Relaxed structures from a DFT study of these cases:
- the reaction InCl3* + N2H4(g) → InCl3(N2H4)* at a top In atom (originally bonded to 5 O) on bare bixbyite In2O3(111)
- the reaction InCl3(N2H4)* + 3 H* (on O) → In vacancy holding 3 H + InCl3(N2H4)(g) at a top In atom (originally bonded to 5 O) on bare bixbyite In2O3(111)
- the reaction In* + 3 HCl(g) + N2H4(g) → In vacancy holding 3 H + InCl3(N2H4)(g) at a top In atom (originally bonded to 5 O) on bare bixbyite In2O3(111)
- the etch reaction 1/2 In2O3(s) + 3 HCl(g) + N2H4(g) → InCl3(N2H4)(g) + 1.5 H2O(g) of bulk In2O3 (Ia-3)
- a top In atom (originally bonded to 5 O) carrying 3 Cl (the surface has 3 H on its O atoms) on bare bixbyite In2O3(111)
- a top In atom (originally bonded to 5 O) carrying 3 Cl and 1 N2H4 (the surface has 3 H on its O atoms) on bare bixbyite In2O3(111)

They can include metastable forms and reference structures, such as a clean host or a free molecule. Learned potentials proposed many of the starting structures, and made any amorphous part.

A slab (3 Cl, 7 H, 48 In, 2 N and 72 O atoms), relaxed in r2SCAN+rVV10 with the first 40 atoms held:
132
Lattice="14.3236 0 0 -7.1618 12.4046 0 0 0 27.5" pbc="T T F"
O -0.072 6.263 6
O 1.769 9.211 6
O -1.705 9.331 6
O 3.417 6.011 6.369
O -3.668 6.436 6.37
O 0.243 12.359 6.369
O 10.505 0.03 6.508
O 8.788 2.981 6.468
O 1.933 3.287 6.508
O 5.347 3.3 6.468
O 7.343 6.12 6.468
O 9.039 9.083 6.508
In -0.003 8.268 6.784
In 6.966 1.944 6.857
In 9.152 5.06 6.857
In 5.36 5.396 6.857
In -1.804 5.543 6.966
In 3.259 8.071 6.965
In -1.463 11.191 6.966
In 10.611 2.016 7.104
In 3.6 2.203 7.105
In 1.517 5.307 7.093
In 7.267 8.181 7.105
In -3.327 8.433 7.094
In 1.802 11.065 7.093
In 0.326 2.225 7.333
In -5.4 11.005 7.333
In 5.066 11.575 7.333
O 1.904 0.682 7.372
O 12.775 1.308 7.37
O 6.798 10.41 7.373
O 5.116 0.781 7.595
O 11.085 4.04 7.595
O 5.277 7.579 7.595
O -0.346 4.232 7.854
O 3.665 9.989 7.854
O -3.326 10.585 7.854
O 1.596 7.308 8.069
O -1.633 7.364 8.07
O 0.03 10.133 8.069
O 8.809 5.18 8.946
O 7.208 2.201 8.958
O 5.453 5.017 8.984
O 10.522 1.816 9.221
O 7.483 8.192 9.232
O 3.528 2.391 9.257
O 1.928 4.869 9.345
O 1.972 11.655 9.331
O -3.904 8.3 9.366
O 0.309 1.988 9.46
O -5.604 11.167 9.476
O 5.276 11.688 9.469
In 10.528 4.01 9.73
In 5.36 1.248 9.758
In 12.581 1.365 9.792
In 5.575 7.113 9.78
In 6.841 10.207 9.794
In 2.039 0.866 9.869
In 0.012 4.139 9.974
In 7.19 4.15 9.959
In -3.595 10.334 9.97
In 3.564 10.339 9.96
In 1.726 6.916 10.127
In -2.023 7.439 10.133
In 0.296 10.472 10.109
In 8.721 1.144 10.172
In 3.784 4.292 10.234
In 8.977 6.991 10.182
O 1.859 9.034 10.447
O -1.953 3.401 10.537
O -0.335 6.232 10.521
O -1.579 9.545 10.493
O 5.174 9.035 10.559
O -3.288 12.385 10.605
O 6.834 0.057 10.735
O 10.847 5.896 10.712
O 3.793 6.466 10.747
O 5.618 3.058 11.045
O 8.893 3.241 10.951
O 7.103 6.068 11.001
O 7.116 10.52 11.835
O 1.606 1.038 11.944
O 12.774 1.002 11.871
H 5.82 2.911 11.995
O 0.26 3.921 12.095
O -3.856 10.087 12.093
O 3.508 10.673 12.076
O 3.194 4.217 12.224
O 9.129 0.673 12.253
O 9.208 7.517 12.33
O 1.495 7.035 12.406
O -1.885 7.6 12.613
In 2.076 9.118 12.587
In -1.778 9.698 12.629
O 0.34 10.274 12.619
In -1.62 3.018 12.738
In -0.268 5.988 12.712
In 10.75 6.126 12.839
In 5.32 9.558 12.84
In -3.91 12.212 12.821
In 7.141 0.074 12.898
In 11.081 0.191 12.932
In 3.49 6.177 12.932
In 8.996 2.905 13.04
In 8.602 9.479 12.973
In 7.152 12.349 13.044
In 1.862 2.898 13.104
In 7.406 6.37 13.08
O 7.092 2.164 13.4
O -1.955 4.985 13.446
O 3.755 8.219 13.427
O -1.932 11.664 13.429
O 9.008 5.01 13.464
O 10.917 2.253 13.584
O 5.489 5.621 13.607
O 6.918 8.341 13.579
O 3.355 1.624 13.939
O -5.526 11.334 13.923
O 5.398 11.464 13.907
O -0.017 1.978 14.052
H 5.452 4.884 14.235
Cl 1.599 5.008 14.762
H 7.035 1.856 14.893
H -0.108 2.003 15.011
N 0.131 12.314 15.341
In 4.532 1.507 15.547
H -0.533 11.597 15.633
N 6.753 1.195 15.704
H 1.01 12.156 15.825
Cl 4.907 3.727 16.331
H 7.031 1.48 16.639
Cl -3.09 12.094 16.983

A slab (3 Cl, 7 H, 48 In, 2 N and 72 O atoms), relaxed in r2SCAN+rVV10 with the first 40 atoms held:
132
Lattice="14.3236 0 0 -7.1618 12.4046 0 0 0 27.5" pbc="T T F"
O -0.072 6.263 6
O 1.769 9.211 6
O -1.705 9.331 6
O 3.417 6.011 6.369
O -3.668 6.436 6.37
O 0.243 12.359 6.369
O 10.505 0.03 6.508
O 8.788 2.981 6.468
O 1.933 3.287 6.508
O 5.347 3.3 6.468
O 7.343 6.12 6.468
O 9.039 9.083 6.508
In -0.003 8.268 6.784
In 6.966 1.944 6.857
In 9.152 5.06 6.857
In 5.36 5.396 6.857
In -1.804 5.543 6.966
In 3.259 8.071 6.965
In -1.463 11.191 6.966
In 10.611 2.016 7.104
In 3.6 2.203 7.105
In 1.517 5.307 7.093
In 7.267 8.181 7.105
In -3.327 8.433 7.094
In 1.802 11.065 7.093
In 0.326 2.225 7.333
In -5.4 11.005 7.333
In 5.066 11.575 7.333
O 1.904 0.682 7.372
O 12.775 1.308 7.37
O 6.798 10.41 7.373
O 5.116 0.781 7.595
O 11.085 4.04 7.595
O 5.277 7.579 7.595
O -0.346 4.232 7.854
O 3.665 9.989 7.854
O -3.326 10.585 7.854
O 1.596 7.308 8.069
O -1.633 7.364 8.07
O 0.03 10.133 8.069
O 7.202 2.207 8.966
O 5.471 5.02 8.979
O 8.812 5.167 8.953
O 10.524 1.821 9.224
O 3.523 2.381 9.244
O 7.487 8.196 9.229
O 1.916 4.871 9.321
O 1.977 11.648 9.331
O -3.908 8.303 9.369
O 0.311 1.993 9.465
O -5.596 11.166 9.475
O 5.28 11.691 9.472
In 10.52 3.996 9.746
In 5.359 1.247 9.753
In 12.584 1.365 9.81
In 5.578 7.121 9.779
In 6.849 10.212 9.803
In 2.042 0.859 9.864
In 0.009 4.137 9.974
In 7.197 4.149 9.986
In -3.589 10.339 9.974
In 3.57 10.337 9.969
In 1.734 6.912 10.125
In -2.039 7.44 10.124
In 0.308 10.46 10.107
In 8.727 1.143 10.17
In 3.785 4.305 10.168
In 8.975 6.989 10.18
O -0.332 6.244 10.494
O 1.865 9.019 10.464
O -1.573 9.541 10.487
O -1.95 3.402 10.552
O 5.188 9.042 10.561
O -3.277 12.389 10.62
O 6.829 0.047 10.721
O 10.846 5.888 10.711
O 3.787 6.48 10.727
O 5.601 3.06 11.039
O 8.877 3.227 10.993
O 7.105 6.078 10.998
O 7.141 10.52 11.846
O 1.607 1.01 11.931
O 12.79 1.004 11.887
H 5.606 2.994 12.01
O 0.246 3.958 12.122
O 3.162 4.215 12.118
O -3.837 10.099 12.098
O 3.521 10.656 12.089
O 9.151 0.641 12.218
O 9.216 7.511 12.333
O 1.475 7.005 12.47
O -1.911 7.59 12.583
In 2.095 9.097 12.604
In -1.764 9.675 12.62
O 0.356 10.27 12.601
In -0.328 6.022 12.652
In -1.621 3.012 12.769
In 10.72 6.084 12.839
In 5.336 9.55 12.849
In -3.872 12.243 12.836
In 7.149 0.048 12.858
In 11.09 0.18 12.947
In 3.5 6.132 12.932
In 1.863 2.892 13.033
In 8.625 9.486 12.979
In 8.952 2.844 13.111
In 7.412 6.373 13.081
In 7.171 12.348 13.068
O 3.78 8.184 13.403
O -1.959 4.992 13.463
O 8.986 4.979 13.465
O 5.516 5.549 13.523
O -1.898 11.604 13.472
O 7.16 1.96 13.635
O 10.914 2.242 13.582
O 6.943 8.347 13.596
O 3.429 1.718 13.838
O -5.478 11.345 13.939
O 5.42 11.454 13.907
O 0.019 1.985 14.054
H 5.5 4.997 14.325
Cl 2.132 4.822 14.877
H 0.035 1.999 15.021
H -1.909 12.205 15.178
H 7.012 1.317 15.351
In 4.03 2.161 15.711
N 5.383 0.395 16.02
N 6.825 0.62 16.093
Cl 5.562 3.879 16.267
H -2.043 12.23 16.819
H 6.988 1.111 16.968
Cl 2.206 1.757 17.154

A slab (3 Cl, 7 H, 48 In, 2 N and 72 O atoms), relaxed in r2SCAN+rVV10 with the first 40 atoms held:
132
Lattice="14.3236 0 0 -7.1618 12.4046 0 0 0 27.5" pbc="T T F"
O -0.072 6.263 6
O 1.769 9.211 6
O -1.705 9.331 6
O 3.417 6.011 6.369
O -3.668 6.436 6.37
O 0.243 12.359 6.369
O 10.505 0.03 6.508
O 8.788 2.981 6.468
O 1.933 3.287 6.508
O 5.347 3.3 6.468
O 7.343 6.12 6.468
O 9.039 9.083 6.508
In -0.003 8.268 6.784
In 6.966 1.944 6.857
In 9.152 5.06 6.857
In 5.36 5.396 6.857
In -1.804 5.543 6.966
In 3.259 8.071 6.965
In -1.463 11.191 6.966
In 10.611 2.016 7.104
In 3.6 2.203 7.105
In 1.517 5.307 7.093
In 7.267 8.181 7.105
In -3.327 8.433 7.094
In 1.802 11.065 7.093
In 0.326 2.225 7.333
In -5.4 11.005 7.333
In 5.066 11.575 7.333
O 1.904 0.682 7.372
O 12.775 1.308 7.37
O 6.798 10.41 7.373
O 5.116 0.781 7.595
O 11.085 4.04 7.595
O 5.277 7.579 7.595
O -0.346 4.232 7.854
O 3.665 9.989 7.854
O -3.326 10.585 7.854
O 1.596 7.308 8.069
O -1.633 7.364 8.07
O 0.03 10.133 8.069
O 7.203 2.2 8.964
O 5.471 5.028 8.974
O 8.813 5.165 8.952
O 10.514 1.821 9.233
O 3.518 2.38 9.245
O 7.486 8.202 9.233
O 1.922 4.87 9.313
O 1.974 11.656 9.344
O -3.91 8.294 9.367
O 0.313 1.983 9.468
O -5.598 11.172 9.478
O 5.281 11.698 9.472
In 10.52 3.993 9.745
In 5.356 1.24 9.757
In 12.583 1.37 9.806
In 5.58 7.133 9.778
In 6.853 10.221 9.807
In 2.048 0.864 9.892
In 0.026 4.124 9.982
In 7.19 4.154 9.969
In -3.592 10.333 9.97
In 3.575 10.347 9.962
In 1.732 6.91 10.117
In -2.036 7.422 10.123
In 0.302 10.449 10.108
In 8.709 1.143 10.182
In 3.789 4.309 10.164
In 8.974 6.989 10.185
O 1.883 9.023 10.437
O -0.329 6.226 10.499
O -1.58 9.524 10.476
O -1.948 3.402 10.553
O 5.19 9.057 10.576
O -3.273 12.375 10.611
O 6.832 0.039 10.737
O 10.84 5.879 10.713
O 3.79 6.501 10.711
O 5.591 3.07 11.005
O 8.858 3.224 10.992
O 7.108 6.082 10.995
O 12.786 1.014 11.893
O 7.139 10.542 11.851
O 1.628 1.033 11.97
H 5.615 2.946 11.97
O 0.279 3.927 12.125
O 3.156 4.27 12.109
O -3.844 10.094 12.091
O 3.503 10.703 12.08
O 9.096 0.704 12.293
O 9.222 7.509 12.347
O 1.481 7.023 12.434
O -1.902 7.558 12.581
In 2.103 9.103 12.57
In -1.783 9.636 12.607
O 0.349 10.216 12.557
In -0.29 5.985 12.664
In -1.602 3.012 12.77
In 10.731 6.074 12.839
In 5.339 9.578 12.85
In 11.084 0.21 12.944
In 3.492 6.175 12.912
In -3.83 12.247 12.859
In 0 12.373 12.888
In 8.631 9.501 12.983
In 1.97 2.893 13.082
In 8.899 2.869 13.095
In 7.412 6.393 13.079
In -7.139 12.366 13.069
O 8.977 4.975 13.447
O 3.774 8.228 13.416
O 6.962 2.013 13.51
O -1.946 4.978 13.468
O 5.494 5.618 13.504
O -1.885 11.538 13.492
O 3.761 1.79 13.57
O 10.886 2.264 13.582
O 6.947 8.372 13.597
O -5.465 11.366 13.934
O 5.411 11.481 13.914
O 0.062 1.991 14.068
H 5.527 5.193 14.382
Cl 1.996 4.897 14.821
In 5.306 2.095 14.919
H 0.017 2.006 15.032
N 0.559 12.201 15.254
H -1.404 11.893 15.428
H 8.363 0.553 15.469
H 0.914 11.349 15.684
N 6.437 0.161 15.794
Cl 6.319 4.028 15.976
H 6.409 0.174 16.81
Cl 3.885 1.369 16.768

A slab (3 Cl, 7 H, 48 In, 2 N and 72 O atoms), relaxed in r2SCAN+rVV10 with the first 40 atoms held:
132
Lattice="14.3236 0 0 -7.1618 12.4046 0 0 0 27.5" pbc="T T F"
O -0.072 6.263 6
O 1.769 9.211 6
O -1.705 9.331 6
O 3.417 6.011 6.369
O -3.668 6.436 6.37
O 0.243 12.359 6.369
O 10.505 0.03 6.508
O 8.788 2.981 6.468
O 1.933 3.287 6.508
O 5.347 3.3 6.468
O 7.343 6.12 6.468
O 9.039 9.083 6.508
In -0.003 8.268 6.784
In 6.966 1.944 6.857
In 9.152 5.06 6.857
In 5.36 5.396 6.857
In -1.804 5.543 6.966
In 3.259 8.071 6.965
In -1.463 11.191 6.966
In 10.611 2.016 7.104
In 3.6 2.203 7.105
In 1.517 5.307 7.093
In 7.267 8.181 7.105
In -3.327 8.433 7.094
In 1.802 11.065 7.093
In 0.326 2.225 7.333
In -5.4 11.005 7.333
In 5.066 11.575 7.333
O 1.904 0.682 7.372
O 12.775 1.308 7.37
O 6.798 10.41 7.373
O 5.116 0.781 7.595
O 11.085 4.04 7.595
O 5.277 7.579 7.595
O -0.346 4.232 7.854
O 3.665 9.989 7.854
O -3.326 10.585 7.854
O 1.596 7.308 8.069
O -1.633 7.364 8.07
O 0.03 10.133 8.069
O 7.213 2.204 8.959
O 5.467 5.017 8.983
O 8.809 5.171 8.952
O 10.526 1.817 9.223
O 3.525 2.385 9.245
O 7.486 8.195 9.232
O 1.918 4.87 9.326
O 1.978 11.647 9.332
O -3.91 8.301 9.369
O 0.309 1.995 9.463
O -5.595 11.164 9.474
O 5.283 11.689 9.473
In 5.363 1.255 9.745
In 10.519 3.997 9.744
In 12.583 1.365 9.808
In 5.576 7.119 9.783
In 6.851 10.212 9.807
In 2.039 0.86 9.85
In 0.008 4.14 9.973
In 7.198 4.145 9.984
In -3.588 10.335 9.97
In 3.571 10.337 9.969
In 1.735 6.911 10.127
In -2.041 7.439 10.125
In 0.306 10.459 10.107
In 8.729 1.141 10.173
In 3.789 4.304 10.185
In 8.972 6.987 10.184
O -1.951 3.403 10.549
O -0.333 6.245 10.496
O 1.863 9.02 10.465
O -1.577 9.541 10.491
O 5.192 9.043 10.566
O -3.278 12.392 10.61
O 6.821 0.04 10.703
O 10.843 5.888 10.714
O 3.788 6.48 10.738
O 5.616 3.049 11.045
O 8.884 3.226 10.985
O 7.102 6.075 11.004
O 1.593 1.002 11.917
O 12.783 1.005 11.886
O 7.15 10.525 11.853
H 5.75 2.907 12.005
O 0.236 3.958 12.118
O 3.158 4.215 12.129
O -3.846 10.106 12.095
O 3.521 10.656 12.089
O 9.137 0.63 12.227
O 9.213 7.511 12.336
O 1.47 7.011 12.467
O -1.916 7.592 12.584
In 2.087 9.103 12.604
In -1.768 9.674 12.626
O 0.347 10.28 12.61
In -0.33 6.024 12.657
In 7.109 0.078 12.838
In -1.634 3.015 12.767
In 10.715 6.083 12.843
In -3.877 12.25 12.794
In 11.082 0.183 12.943
In 3.491 6.133 12.947
In 5.331 9.55 12.851
In 1.846 2.895 13.028
In 8.625 9.481 12.981
In 8.929 2.844 13.107
In 7.403 6.368 13.088
In 7.166 12.352 13.067
O 3.773 8.189 13.407
O 7.082 2.018 13.501
O -1.962 4.993 13.464
O 8.979 4.98 13.465
O -1.913 11.608 13.476
O 10.897 2.245 13.573
O 5.505 5.57 13.572
O 6.939 8.348 13.595
O 3.361 1.688 13.858
O 5.418 11.456 13.907
O 0.006 1.982 14.05
O -5.467 11.345 13.959
H 5.497 4.886 14.261
Cl 2.085 4.847 14.864
H 0.041 2.006 15.017
H -2.177 12.025 15.225
H -4.304 11.401 15.59
In 3.865 2.042 15.775
N -2.605 12.333 16.12
Cl 5.525 3.61 16.311
N -3.666 11.364 16.397
H -1.901 12.205 16.841
Cl 1.894 1.905 17.099
H -4.216 11.773 17.15

A slab (3 Cl, 7 H, 48 In, 2 N and 72 O atoms), relaxed in r2SCAN+rVV10 with the first 40 atoms held:
132
Lattice="14.3236 0 0 -7.1618 12.4046 0 0 0 27.5" pbc="T T F"
O -0.072 6.263 6
O 1.769 9.211 6
O -1.705 9.331 6
O 3.417 6.011 6.369
O -3.668 6.436 6.37
O 0.243 12.359 6.369
O 10.505 0.03 6.508
O 8.788 2.981 6.468
O 1.933 3.287 6.508
O 5.347 3.3 6.468
O 7.343 6.12 6.468
O 9.039 9.083 6.508
In -0.003 8.268 6.784
In 6.966 1.944 6.857
In 9.152 5.06 6.857
In 5.36 5.396 6.857
In -1.804 5.543 6.966
In 3.259 8.071 6.965
In -1.463 11.191 6.966
In 10.611 2.016 7.104
In 3.6 2.203 7.105
In 1.517 5.307 7.093
In 7.267 8.181 7.105
In -3.327 8.433 7.094
In 1.802 11.065 7.093
In 0.326 2.225 7.333
In -5.4 11.005 7.333
In 5.066 11.575 7.333
O 1.904 0.682 7.372
O 12.775 1.308 7.37
O 6.798 10.41 7.373
O 5.116 0.781 7.595
O 11.085 4.04 7.595
O 5.277 7.579 7.595
O -0.346 4.232 7.854
O 3.665 9.989 7.854
O -3.326 10.585 7.854
O 1.596 7.308 8.069
O -1.633 7.364 8.07
O 0.03 10.133 8.069
O 7.27 2.158 8.941
O 5.457 5.069 8.957
O 8.795 5.151 8.953
O 10.528 1.803 9.233
O 3.466 2.369 9.233
O 7.484 8.202 9.231
O 1.954 4.855 9.351
O -3.911 8.294 9.366
O 1.979 11.636 9.371
O 0.301 1.987 9.469
O -5.601 11.163 9.476
O 5.274 11.686 9.474
In 10.525 3.995 9.725
In 5.363 1.309 9.793
In 12.581 1.364 9.803
In 5.578 7.115 9.772
In 6.842 10.211 9.792
In 2.044 0.855 9.851
In 0.044 4.127 9.982
In 7.145 4.115 9.973
In -3.591 10.339 9.964
In 3.566 10.321 9.971
In 1.767 6.883 10.116
In -2.039 7.429 10.113
In 0.299 10.455 10.11
In 8.716 1.129 10.193
In 3.855 4.243 10.246
In 8.966 6.972 10.165
O -0.305 6.25 10.501
O 1.849 8.99 10.489
O -1.575 9.527 10.481
O -1.937 3.413 10.55
O 5.178 9.038 10.57
O -3.275 12.383 10.62
O 10.847 5.881 10.707
O 6.834 0.035 10.756
O 3.8 6.481 10.758
O 5.588 3.08 10.968
O 8.905 3.22 10.956
O 7.109 6.077 10.994
O 7.114 10.532 11.837
O 1.588 1.015 11.928
O 12.75 1.007 11.891
O -3.86 10.076 12.08
O 3.481 10.683 12.088
O 0.248 3.954 12.159
O 3.088 4.273 12.173
O 9.208 7.507 12.332
O 9.064 0.7 12.373
H 6.37 2.638 12.49
In -0.345 6.021 12.64
O 1.476 6.978 12.601
O -1.923 7.576 12.577
In 2.071 9.088 12.619
In -1.784 9.652 12.602
O 0.335 10.248 12.648
In -1.628 3.018 12.755
In 10.717 6.097 12.831
In 5.321 9.566 12.839
In -3.896 12.22 12.809
In 7.083 0.038 12.905
In 3.533 6.169 12.92
In 11.061 0.188 12.963
In 8.985 2.915 13.024
In 8.606 9.487 12.962
In 1.878 2.862 13.053
In 7.405 6.391 13.062
In 7.15 12.35 13.052
O 6.942 2.215 13.19
O 3.773 8.215 13.424
O -1.944 11.565 13.439
O -1.973 4.99 13.468
O 8.981 4.991 13.47
O 10.898 2.263 13.597
O 5.513 5.629 13.572
O 6.928 8.363 13.585
O 3.433 1.657 13.846
O -5.505 11.343 13.922
O 5.394 11.465 13.915
O 0 1.98 14.058
H 5.54 5 14.31
H -0.044 1.981 15.022
H -1.87 12.097 15.146
Cl 2.546 4.443 15.159
N 7.106 0.474 15.34
H 7.382 1.452 15.443
In 4.278 2.318 15.546
N 5.721 0.412 15.751
Cl 6.166 3.71 16.038
H 0.516 12.318 15.965
H 5.634 0.177 16.736
Cl 3.215 1.507 17.501

A slab (3 Cl, 7 H, 48 In, 2 N and 72 O atoms), relaxed in r2SCAN+rVV10 with the first 40 atoms held:
132
Lattice="14.3236 0 0 -7.1618 12.4046 0 0 0 27.5" pbc="T T F"
O -0.072 6.263 6
O 1.769 9.211 6
O -1.705 9.331 6
O 3.417 6.011 6.369
O -3.668 6.436 6.37
O 0.243 12.359 6.369
O 10.505 0.03 6.508
O 8.788 2.981 6.468
O 1.933 3.287 6.508
O 5.347 3.3 6.468
O 7.343 6.12 6.468
O 9.039 9.083 6.508
In -0.003 8.268 6.784
In 6.966 1.944 6.857
In 9.152 5.06 6.857
In 5.36 5.396 6.857
In -1.804 5.543 6.966
In 3.259 8.071 6.965
In -1.463 11.191 6.966
In 10.611 2.016 7.104
In 3.6 2.203 7.105
In 1.517 5.307 7.093
In 7.267 8.181 7.105
In -3.327 8.433 7.094
In 1.802 11.065 7.093
In 0.326 2.225 7.333
In -5.4 11.005 7.333
In 5.066 11.575 7.333
O 1.904 0.682 7.372
O 12.775 1.308 7.37
O 6.798 10.41 7.373
O 5.116 0.781 7.595
O 11.085 4.04 7.595
O 5.277 7.579 7.595
O -0.346 4.232 7.854
O 3.665 9.989 7.854
O -3.326 10.585 7.854
O 1.596 7.308 8.069
O -1.633 7.364 8.07
O 0.03 10.133 8.069
O 7.252 2.202 8.932
O 5.421 5.059 8.977
O 8.798 5.141 8.955
O 10.53 1.806 9.229
O 3.468 2.392 9.243
O 7.469 8.197 9.234
O 1.96 4.864 9.413
O -3.931 8.296 9.356
O 1.975 11.638 9.357
O 0.302 1.988 9.475
O -5.598 11.153 9.467
O 5.275 11.671 9.467
In 10.534 3.987 9.743
In 2.053 0.845 9.838
In 5.347 1.332 9.774
In 12.581 1.354 9.835
In 5.568 7.089 9.773
In 6.85 10.214 9.778
In 0.014 4.146 9.983
In 7.136 4.118 9.973
In -3.59 10.346 9.958
In 3.556 10.33 9.957
In 1.764 6.905 10.133
In -2.056 7.441 10.108
In 0.293 10.438 10.108
In 8.717 1.14 10.159
In 8.965 6.968 10.153
In 3.822 4.228 10.348
O -1.612 9.526 10.449
O -0.315 6.291 10.488
O 1.898 8.993 10.498
O -1.937 3.395 10.584
O 5.171 9.017 10.565
O -3.257 12.381 10.601
O 6.831 0.078 10.659
O 10.837 5.888 10.71
O 3.803 6.445 10.84
O 5.587 3.087 11.028
O 8.889 3.21 10.969
O 7.116 6.076 10.982
O 7.12 10.549 11.833
O 1.636 0.94 11.897
O 12.681 0.93 11.89
O 0.281 4.063 12.118
O -3.866 10.089 12.085
O 3.499 10.662 12.081
O 9.195 7.511 12.345
O 9.041 0.672 12.353
O 3.14 4.179 12.392
O 0.279 10.298 12.389
H 6.406 2.569 12.543
In -0.352 6.067 12.629
O 1.489 7.062 12.571
O -1.934 7.6 12.583
In -1.797 9.678 12.587
In 2.033 9.172 12.671
In 5.349 9.609 12.705
In 7.045 0.038 12.768
In -1.557 2.972 12.849
In 10.722 6.086 12.836
In -3.891 12.201 12.842
In 11.031 0.166 13.014
In 1.739 2.771 13.033
In 9.005 2.881 13.041
In 3.487 6.163 12.968
In 7.418 6.376 13.044
In 8.604 9.494 12.956
In 14.3 0.015 13.137
O 6.95 2.175 13.282
H 5.506 4.617 13.419
O -1.966 4.991 13.45
O -1.91 11.617 13.415
O 8.975 4.973 13.46
O 5.526 5.576 13.548
O 10.894 2.233 13.612
O 3.845 8.25 13.573
O 6.895 8.349 13.597
O 0.002 1.995 13.943
O -5.526 11.32 13.946
O 3.319 1.629 13.959
H 4.165 2.083 14.038
O 5.382 11.402 13.963
Cl 1.839 10.076 15.128
H 6.226 8.828 15.25
Cl 2.796 5.971 15.457
H 5.48 10.274 15.475
In 3.588 8.352 15.72
N 5.59 9.329 15.892
N 6.193 9.352 17.204
H 6.655 10.248 17.316
H 5.436 9.305 17.882
Cl 3.19 8.392 18.056

A molecule (3 Cl, 4 H, 1 In and 2 N atoms), relaxed in r2SCAN+rVV10:
10
pbc="F F F"
In -1.472 0.148 0.176
Cl -2.963 -0.188 -1.575
Cl -0.968 2.33 0.869
Cl -1.236 -1.495 1.83
N 0.587 -0.217 -0.711
N 1.652 -0.051 0.28
H 0.811 0.415 -1.476
H 0.7 -1.153 -1.093
H 1.502 0.884 0.658
H 1.389 -0.674 1.043
